Relaxed structures from a DFT study of the reaction Si-H* + InMe3 → Si-InMe2* + CH4 (ligand exchange on a hydrogen-ended surface) on Si(111), with one H on each top Si atom

They can include metastable forms, forms that only their symmetry keeps from distorting, and reference structures, such as a clean host or a free molecule. Many lattices were held, and may come from another functional. Learned potentials proposed many of the starting structures, and made any amorphous part.

A slab (3 C, 27 H, 1 In and 54 Si atoms), relaxed in r2SCAN+rVV10 with the first 27 atoms held:
85
Lattice="11.531 0 0 -5.7655 9.9861 0 0 0 25" pbc="T T F"
H 1.922 1.11 6
H 5.766 1.11 6
H 9.609 1.11 6
H 0 4.438 6
H 3.844 4.438 6
H 7.687 4.438 6
H -1.922 7.767 6
H 1.922 7.767 6
H 5.766 7.767 6
Si 1.922 1.11 7.496
Si 5.766 1.11 7.496
Si 9.609 1.11 7.496
Si 0 4.438 7.496
Si 3.844 4.438 7.496
Si 7.687 4.438 7.496
Si -1.922 7.767 7.496
Si 1.922 7.767 7.496
Si 5.766 7.767 7.496
Si 0 0 8.28
Si 3.844 0 8.28
Si 7.687 0 8.28
Si -1.922 3.329 8.28
Si 1.922 3.329 8.28
Si 5.766 3.329 8.28
Si -3.844 6.658 8.28
Si 0 6.658 8.28
Si 3.844 6.658 8.28
Si 3.844 0 10.627
Si 7.687 0 10.628
Si 11.529 0 10.626
Si -1.922 3.329 10.63
Si 1.922 3.329 10.626
Si 5.766 3.329 10.629
Si -3.844 6.658 10.629
Si -0.001 6.659 10.627
Si 3.841 6.658 10.627
Si 0.002 2.219 11.409
Si 3.844 2.219 11.411
Si 7.688 2.217 11.416
Si -1.921 5.549 11.416
Si 1.92 5.548 11.412
Si 5.763 5.55 11.413
Si -3.844 8.878 11.411
Si 0 8.878 11.414
Si 3.843 8.875 11.414
Si 0.002 2.217 13.757
Si 3.843 2.22 13.76
Si 7.689 2.205 13.769
Si 1.917 5.55 13.76
Si -1.915 5.555 13.77
Si 5.75 5.555 13.766
Si -3.845 8.879 13.76
Si 0 8.877 13.763
Si 3.841 8.874 13.763
Si 1.923 1.11 14.524
Si 5.76 1.108 14.529
Si 9.619 1.104 14.525
Si 0.002 4.431 14.526
Si 3.833 4.435 14.525
Si 7.683 4.438 14.48
Si -1.924 7.775 14.527
Si 1.92 7.766 14.53
Si 5.766 7.773 14.528
H 1.922 1.11 16.019
H 5.751 1.108 16.024
H 9.634 1.095 16.017
H 0.011 4.422 16.021
H 3.822 4.435 16.017
H 7.676 4.443 15.986
H -1.925 7.788 16.02
H 1.915 7.761 16.024
H 5.77 7.779 16.023
H 7.673 1.76 17.536
H -1.527 5.75 17.558
H 5.426 5.861 17.744
H 4.951 4.218 18.23
H 9.244 2.094 18.294
In 7.712 4.41 18.292
C 8.172 2.284 18.356
C 5.636 5.043 18.437
C -2.215 5.876 18.398
H -2.595 6.899 18.389
H 7.796 1.862 19.293
H -1.641 5.725 19.317
H 5.441 5.407 19.45

A slab (3 C, 27 H, 1 In and 54 Si atoms), relaxed in r2SCAN+rVV10 with the first 27 atoms held:
85
Lattice="11.531 0 0 -5.7655 9.9861 0 0 0 25" pbc="T T F"
H 1.922 1.11 6
H 5.766 1.11 6
H 9.609 1.11 6
H 0 4.438 6
H 3.844 4.438 6
H 7.687 4.438 6
H -1.922 7.767 6
H 1.922 7.767 6
H 5.766 7.767 6
Si 1.922 1.11 7.496
Si 5.766 1.11 7.496
Si 9.609 1.11 7.496
Si 0 4.438 7.496
Si 3.844 4.438 7.496
Si 7.687 4.438 7.496
Si -1.922 7.767 7.496
Si 1.922 7.767 7.496
Si 5.766 7.767 7.496
Si 0 0 8.28
Si 3.844 0 8.28
Si 7.687 0 8.28
Si -1.922 3.329 8.28
Si 1.922 3.329 8.28
Si 5.766 3.329 8.28
Si -3.844 6.658 8.28
Si 0 6.658 8.28
Si 3.844 6.658 8.28
Si -0.001 0 10.627
Si 3.843 -0.001 10.627
Si 7.69 0.001 10.626
Si 1.919 3.329 10.628
Si 5.767 3.328 10.63
Si 9.605 3.329 10.627
Si -0.001 6.658 10.625
Si 3.848 6.652 10.633
Si 7.684 6.655 10.629
Si -0.003 2.219 11.411
Si 3.842 2.218 11.408
Si 7.687 2.216 11.418
Si -1.922 5.549 11.409
Si 1.92 5.548 11.413
Si 5.769 5.543 11.432
Si -3.845 8.875 11.41
Si 0.003 8.877 11.404
Si 3.844 8.874 11.412
Si -0.009 2.218 13.761
Si 3.838 2.216 13.757
Si 7.682 2.241 13.768
Si -1.951 5.542 13.756
Si 1.914 5.547 13.764
Si 5.78 5.536 13.792
Si -3.845 8.878 13.76
Si 0 8.878 13.751
Si 3.843 8.875 13.763
Si 1.915 1.11 14.521
Si 5.764 1.11 14.513
Si 9.598 1.11 14.519
Si -0.02 4.441 14.512
Si 3.837 4.434 14.518
Si -1.92 7.766 14.508
Si 1.919 7.767 14.521
Si 5.766 7.766 14.525
Si 7.692 4.434 14.61
H 1.915 1.109 16.018
H 5.744 1.101 16.009
H 9.61 1.113 16.016
H -0.041 4.434 16.013
H 3.809 4.413 16.013
H -1.905 7.79 16.001
H 1.917 7.769 16.018
H 5.772 7.792 16.023
In 8.049 4.373 17.196
H 5.63 5.775 17.466
H 7.332 1.749 17.731
H -3.306 7.023 17.93
H -1.696 6.294 17.989
C -2.749 6.134 18.232
C 7.893 2.503 18.283
H 5.294 4.207 18.277
C 5.269 5.293 18.379
H 8.902 2.121 18.466
H 4.234 5.601 18.531
H 7.414 2.683 19.249
H 5.875 5.604 19.23
H -2.844 5.993 19.311

A slab (3 C, 27 H, 1 In and 54 Si atoms), relaxed in r2SCAN+rVV10 with the first 27 atoms held:
85
Lattice="11.531 0 0 -5.7655 9.9861 0 0 0 25" pbc="T T F"
H 1.922 1.11 6
H 5.765 1.11 6
H 9.609 1.11 6
H 0 4.438 6
H 3.844 4.438 6
H 7.687 4.438 6
H -1.922 7.767 6
H 1.922 7.767 6
H 5.766 7.767 6
Si 1.922 1.11 7.496
Si 5.765 1.11 7.496
Si 9.609 1.11 7.496
Si 0 4.438 7.496
Si 3.844 4.438 7.496
Si 7.687 4.438 7.496
Si -1.922 7.767 7.496
Si 1.922 7.767 7.496
Si 5.766 7.767 7.496
Si 0 0 8.28
Si 3.844 0 8.28
Si 7.687 0 8.28
Si -1.922 3.329 8.28
Si 1.922 3.329 8.28
Si 5.766 3.329 8.28
Si -3.844 6.657 8.28
Si 0 6.657 8.28
Si 3.844 6.657 8.28
Si 0.001 0.001 10.628
Si 3.843 0 10.629
Si 7.689 0 10.627
Si -1.92 3.329 10.629
Si 1.922 3.327 10.629
Si 5.765 3.327 10.629
Si -3.844 6.659 10.629
Si 0.001 6.659 10.626
Si 3.843 6.656 10.626
Si 0.001 2.219 11.417
Si 3.844 2.217 11.417
Si 7.69 2.218 11.413
Si -1.92 5.549 11.412
Si 1.921 5.547 11.41
Si 5.766 5.547 11.413
Si -3.844 8.877 11.417
Si 0.002 8.878 11.41
Si 3.846 8.874 11.41
Si 0.001 2.218 13.769
Si 3.844 2.219 13.769
Si 7.691 2.208 13.765
Si 1.92 5.549 13.758
Si -1.911 5.557 13.764
Si 5.755 5.554 13.765
Si -3.842 8.879 13.769
Si 0.004 8.878 13.757
Si 3.845 8.874 13.758
Si 1.923 1.111 14.535
Si 5.766 1.107 14.528
Si 9.614 1.102 14.527
Si 0.003 4.437 14.528
Si 3.837 4.439 14.526
Si 7.689 4.439 14.483
Si -1.916 7.775 14.526
Si 1.923 7.767 14.522
Si 5.766 7.771 14.53
H 1.923 1.11 16.029
H 5.775 1.096 16.023
H 9.612 1.086 16.02
H 3.824 4.449 16.019
H 7.69 4.439 15.99
H 0.007 4.45 16.023
H -1.902 7.781 16.019
H 1.923 7.767 16.017
H 5.754 7.767 16.025
H 5.381 3.088 17.644
H -1.489 3.084 17.66
H -3.842 7.113 17.672
H 8.865 1.902 18.273
In 7.71 4.423 18.292
H 4.952 4.693 18.274
H -2.219 6.685 18.255
C 9.267 2.907 18.411
C 5.617 3.838 18.403
C -3.288 6.529 18.411
H 9.743 2.957 19.395
H 5.42 3.39 19.382
H -3.551 6.912 19.402

A slab (3 C, 27 H, 1 In and 54 Si atoms), relaxed in r2SCAN+rVV10 with the first 27 atoms held:
85
Lattice="11.531 0 0 -5.7655 9.9861 0 0 0 25" pbc="T T F"
H 1.922 1.11 6
H 5.766 1.11 6
H 9.609 1.11 6
H 0 4.438 6
H 3.844 4.438 6
H 7.687 4.438 6
H -1.922 7.767 6
H 1.922 7.767 6
H 5.766 7.767 6
Si 1.922 1.11 7.496
Si 5.766 1.11 7.496
Si 9.609 1.11 7.496
Si 0 4.438 7.496
Si 3.844 4.438 7.496
Si 7.687 4.438 7.496
Si -1.922 7.767 7.496
Si 1.922 7.767 7.496
Si 5.766 7.767 7.496
Si 0 0 8.28
Si 3.844 0 8.28
Si 7.687 0 8.28
Si -1.922 3.329 8.28
Si 1.922 3.329 8.28
Si 5.766 3.329 8.28
Si -3.844 6.658 8.28
Si 0 6.658 8.28
Si 3.844 6.658 8.28
Si 0.002 0 10.628
Si 3.843 0 10.629
Si -1.92 3.327 10.629
Si 1.923 3.328 10.628
Si 5.765 3.327 10.628
Si -3.843 6.659 10.628
Si 0.001 6.659 10.626
Si 3.843 6.657 10.625
Si 1.923 9.985 10.626
Si 0.002 2.218 11.418
Si 3.844 2.217 11.418
Si 7.689 2.217 11.411
Si -1.92 5.548 11.411
Si 1.922 5.547 11.409
Si 5.765 5.548 11.41
Si -3.843 8.877 11.417
Si 0.002 8.877 11.41
Si 3.846 8.875 11.409
Si 0.004 2.217 13.77
Si 3.845 2.219 13.77
Si 7.693 2.206 13.762
Si 1.922 5.55 13.756
Si -1.909 5.556 13.761
Si 5.755 5.553 13.76
Si -3.843 8.877 13.768
Si 0.004 8.877 13.757
Si 3.845 8.874 13.757
Si 1.926 1.108 14.535
Si 5.768 1.107 14.528
Si 9.617 1.101 14.527
Si 0.006 4.438 14.526
Si 3.839 4.439 14.526
Si 7.69 4.439 14.475
Si -1.916 7.773 14.524
Si 1.924 7.767 14.521
Si 5.766 7.768 14.528
H 1.926 1.105 16.029
H 5.778 1.097 16.022
H 9.615 1.085 16.019
H 7.687 4.44 15.981
H 0.014 4.454 16.02
H 3.831 4.451 16.019
H -1.901 7.778 16.016
H 1.924 7.766 16.016
H 5.751 7.765 16.022
H 5.413 3.101 17.65
H -1.455 3.2 17.621
H -3.874 7.163 17.656
H 8.926 1.979 18.207
H -2.245 6.764 18.245
In 7.719 4.475 18.284
H 4.953 4.688 18.304
C 9.306 2.99 18.367
C 5.64 3.847 18.416
C -3.312 6.589 18.397
H 9.781 3.027 19.352
H 5.464 3.382 19.39
H -3.587 6.968 19.385

A slab (2 C, 23 H, 1 In and 54 Si atoms), relaxed in r2SCAN+rVV10 with the first 27 atoms held:
80
Lattice="11.531 0 0 -5.7655 9.9861 0 0 0 25" pbc="T T F"
H 1.922 1.11 6
H 5.765 1.11 6
H 9.609 1.11 6
H 0 4.438 6
H 3.844 4.438 6
H 7.687 4.438 6
H -1.922 7.767 6
H 1.922 7.767 6
H 5.766 7.767 6
Si 1.922 1.11 7.496
Si 5.765 1.11 7.496
Si 9.609 1.11 7.496
Si 0 4.438 7.496
Si 3.844 4.438 7.496
Si 7.687 4.438 7.496
Si -1.922 7.767 7.496
Si 1.922 7.767 7.496
Si 5.766 7.767 7.496
Si 0 0 8.28
Si 3.844 0 8.28
Si 7.687 0 8.28
Si -1.922 3.329 8.28
Si 1.922 3.329 8.28
Si 5.766 3.329 8.28
Si -3.844 6.657 8.28
Si 0 6.657 8.28
Si 3.844 6.657 8.28
Si 0.001 -0.001 10.628
Si 3.845 0 10.63
Si 7.686 0 10.627
Si 1.923 3.327 10.629
Si 5.769 3.329 10.628
Si 9.609 3.327 10.628
Si -3.844 6.657 10.628
Si 0 6.656 10.629
Si 3.845 6.654 10.626
Si 0.001 2.218 11.415
Si 3.847 2.219 11.415
Si 7.689 2.216 11.415
Si -1.922 5.546 11.41
Si 1.923 5.546 11.414
Si 5.766 5.548 11.415
Si -3.842 8.876 11.414
Si 0.001 8.874 11.416
Si 3.843 8.874 11.403
Si 3.844 8.875 13.748
Si 0.001 2.216 13.767
Si 3.849 2.22 13.766
Si 7.694 2.236 13.765
Si -1.941 5.535 13.759
Si 1.922 5.545 13.766
Si 5.783 5.543 13.765
Si -3.845 8.876 13.766
Si 0 8.874 13.769
Si 1.927 1.11 14.526
Si 5.777 1.112 14.52
Si 9.608 1.103 14.516
Si -0.008 4.44 14.518
Si 3.853 4.442 14.52
Si -1.924 7.755 14.519
Si 1.927 7.766 14.52
Si 5.762 7.765 14.517
Si 7.683 4.435 14.586
H 1.926 1.109 16.023
H 5.78 1.124 16.019
H 9.616 1.079 16.01
H -0.014 4.444 16.016
H 3.86 4.438 16.019
H -1.929 7.743 16.018
H 1.935 7.77 16.017
H 5.749 7.781 16.011
In 7.826 4.509 17.181
H -1.525 2.972 17.825
H 7.237 7.042 18.026
H 8.54 2.022 18.076
H 5.755 6.083 18.053
C 8.99 3.007 18.222
C 6.819 6.07 18.298
H 9.023 3.23 19.29
H 6.944 5.911 19.37

A slab (2 C, 23 H, 1 In and 54 Si atoms), relaxed in r2SCAN+rVV10 with the first 27 atoms held:
80
Lattice="11.531 0 0 -5.7655 9.9861 0 0 0 25" pbc="T T F"
H 1.922 1.11 6
H 5.765 1.11 6
H 9.609 1.11 6
H 0 4.438 6
H 3.844 4.438 6
H 7.687 4.438 6
H -1.922 7.767 6
H 1.922 7.767 6
H 5.766 7.767 6
Si 1.922 1.11 7.496
Si 5.765 1.11 7.496
Si 9.609 1.11 7.496
Si 0 4.438 7.496
Si 3.844 4.438 7.496
Si 7.687 4.438 7.496
Si -1.922 7.767 7.496
Si 1.922 7.767 7.496
Si 5.766 7.767 7.496
Si 0 0 8.28
Si 3.844 0 8.28
Si 7.687 0 8.28
Si -1.922 3.329 8.28
Si 1.922 3.329 8.28
Si 5.766 3.329 8.28
Si -3.844 6.657 8.28
Si 0 6.657 8.28
Si 3.844 6.657 8.28
Si 0 0 10.628
Si 3.843 0 10.629
Si 7.688 0 10.628
Si -1.923 3.331 10.628
Si 1.922 3.329 10.629
Si 5.764 3.329 10.628
Si -3.843 6.656 10.629
Si 0 6.658 10.625
Si 3.848 6.658 10.63
Si -0.001 2.219 11.413
Si 3.843 2.219 11.416
Si 7.687 2.219 11.41
Si -1.919 5.549 11.414
Si 1.924 5.55 11.408
Si 5.768 5.546 11.42
Si -3.844 8.875 11.414
Si 0.001 8.876 11.41
Si 3.845 8.878 11.417
Si 0 2.221 13.764
Si 3.842 2.218 13.769
Si 7.682 2.242 13.757
Si -1.936 5.538 13.763
Si 1.922 5.549 13.756
Si 5.78 5.534 13.772
Si -3.844 8.874 13.765
Si 0 8.877 13.76
Si 3.845 8.878 13.772
Si 1.92 1.107 14.526
Si 5.772 1.111 14.519
Si 9.599 1.12 14.517
Si -0.001 4.442 14.515
Si 3.844 4.441 14.522
Si -1.92 7.761 14.518
Si 1.921 7.766 14.522
Si 5.768 7.757 14.524
Si 7.695 4.44 14.589
H 1.918 1.106 16.023
H 5.774 1.103 16.015
H 9.59 1.143 16.018
H 0.01 4.439 16.011
H 3.829 4.449 16.018
H -1.924 7.765 16.015
H 1.918 7.763 16.018
H 5.775 7.753 16.023
In 7.779 4.265 17.182
H 5.237 3.327 17.738
H -1.582 5.87 17.774
C 6.188 3.269 18.267
H -1.292 4.22 18.344
C -2.039 5.017 18.277
H 6.457 2.214 18.379
H 6.086 3.707 19.262
H -2.334 5.3 19.289

A slab (2 C, 23 H, 1 In and 54 Si atoms), relaxed in r2SCAN+rVV10 with the first 27 atoms held:
80
Lattice="11.531 0 0 -5.7655 9.9861 0 0 0 25" pbc="T T F"
H 1.922 1.11 6
H 5.766 1.11 6
H 9.609 1.11 6
H 0 4.438 6
H 3.844 4.438 6
H 7.687 4.438 6
H -1.922 7.767 6
H 1.922 7.767 6
H 5.766 7.767 6
Si 1.922 1.11 7.496
Si 5.766 1.11 7.496
Si 9.609 1.11 7.496
Si 0 4.438 7.496
Si 3.844 4.438 7.496
Si 7.687 4.438 7.496
Si -1.922 7.767 7.496
Si 1.922 7.767 7.496
Si 5.766 7.767 7.496
Si 0 0 8.28
Si 3.844 0 8.28
Si 7.687 0 8.28
Si -1.922 3.329 8.28
Si 1.922 3.329 8.28
Si 5.766 3.329 8.28
Si -3.844 6.658 8.28
Si 0 6.658 8.28
Si 3.844 6.658 8.28
Si 0 0.001 10.628
Si 3.844 0 10.629
Si 7.685 -0.001 10.628
Si 1.922 3.328 10.629
Si 5.768 3.331 10.628
Si 9.608 3.328 10.628
Si -0.001 6.657 10.628
Si 3.844 6.656 10.626
Si 7.686 6.657 10.628
Si 0 2.219 11.415
Si 3.847 2.22 11.412
Si 7.688 2.217 11.414
Si -1.923 5.546 11.412
Si 1.923 5.548 11.412
Si 5.765 5.55 11.415
Si -3.843 8.876 11.413
Si 0 8.875 11.417
Si 3.843 8.875 11.406
Si 0 2.216 13.768
Si 3.848 2.22 13.764
Si 7.694 2.234 13.763
Si -1.94 5.533 13.762
Si 1.923 5.546 13.763
Si 5.783 5.541 13.764
Si -3.844 8.876 13.765
Si 0 8.874 13.77
Si 3.846 8.874 13.754
Si 1.927 1.109 14.525
Si 5.776 1.114 14.519
Si 9.607 1.104 14.518
Si -0.004 4.44 14.518
Si 3.852 4.442 14.518
Si -1.924 7.755 14.519
Si 1.927 7.765 14.523
Si 5.765 7.763 14.519
Si 7.683 4.434 14.585
H 1.928 1.109 16.022
H 5.779 1.128 16.018
H 9.609 1.085 16.013
H -0.001 4.449 16.015
H 3.853 4.434 16.016
H -1.934 7.744 16.018
H 1.933 7.766 16.019
H 5.761 7.776 16.014
In 7.759 4.45 17.184
H -1.438 3.082 17.709
H 5.464 5.82 17.839
H 8.706 2.124 18.237
C 9.131 3.131 18.22
C 6.453 5.774 18.299
H 6.878 6.781 18.285
H 9.276 3.468 19.248
H 6.363 5.444 19.335

A slab (2 C, 23 H, 1 In and 54 Si atoms), relaxed in r2SCAN+rVV10 with the first 27 atoms held:
80
Lattice="11.531 0 0 -5.7655 9.9861 0 0 0 25" pbc="T T F"
H 1.922 1.11 6
H 5.766 1.11 6
H 9.609 1.11 6
H 0 4.438 6
H 3.844 4.438 6
H 7.687 4.438 6
H -1.922 7.767 6
H 1.922 7.767 6
H 5.766 7.767 6
Si 1.922 1.11 7.496
Si 5.766 1.11 7.496
Si 9.609 1.11 7.496
Si 0 4.438 7.496
Si 3.844 4.438 7.496
Si 7.687 4.438 7.496
Si -1.922 7.767 7.496
Si 1.922 7.767 7.496
Si 5.766 7.767 7.496
Si 0 0 8.28
Si 3.844 0 8.28
Si 7.687 0 8.28
Si -1.922 3.329 8.28
Si 1.922 3.329 8.28
Si 5.766 3.329 8.28
Si -3.844 6.658 8.28
Si 0 6.658 8.28
Si 3.844 6.658 8.28
Si 0 0 10.628
Si 3.843 0 10.629
Si 7.686 0 10.626
Si 1.922 3.328 10.629
Si 5.768 3.328 10.628
Si 9.607 3.328 10.628
Si -3.845 6.658 10.627
Si 0.001 6.657 10.627
Si 3.844 6.654 10.627
Si 0 2.219 11.414
Si 3.845 2.22 11.413
Si 7.688 2.216 11.417
Si -1.922 5.548 11.407
Si 1.921 5.546 11.416
Si 5.766 5.547 11.414
Si -3.844 8.876 11.417
Si 0 8.876 11.413
Si 3.842 8.875 11.405
Si -0.002 2.218 13.766
Si 3.846 2.22 13.764
Si 7.689 2.238 13.767
Si -1.944 5.541 13.754
Si 1.919 5.547 13.77
Si 5.78 5.544 13.763
Si -3.846 8.877 13.77
Si -0.001 8.876 13.764
Si 3.841 8.877 13.751
Si 1.923 1.111 14.528
Si 5.772 1.113 14.52
Si 9.605 1.108 14.518
Si -0.015 4.441 14.516
Si 3.851 4.441 14.519
Si -1.922 7.76 14.52
Si 1.923 7.769 14.522
Si 5.758 7.765 14.516
Si 7.685 4.439 14.582
H 1.925 1.112 16.024
H 5.764 1.116 16.018
H 9.615 1.092 16.013
H -0.036 4.442 16.017
H 3.864 4.438 16.018
H -1.916 7.753 16.017
H 1.929 7.774 16.018
H 5.735 7.771 16.011
In 7.851 4.503 17.174
H 7.321 7.177 17.671
H 7.655 1.823 17.795
H 9.248 2.431 18.263
C 8.178 2.657 18.264
C 7.751 6.372 18.266
H -2.766 6.659 18.56
H 7.161 6.23 19.174
H 7.847 2.764 19.299
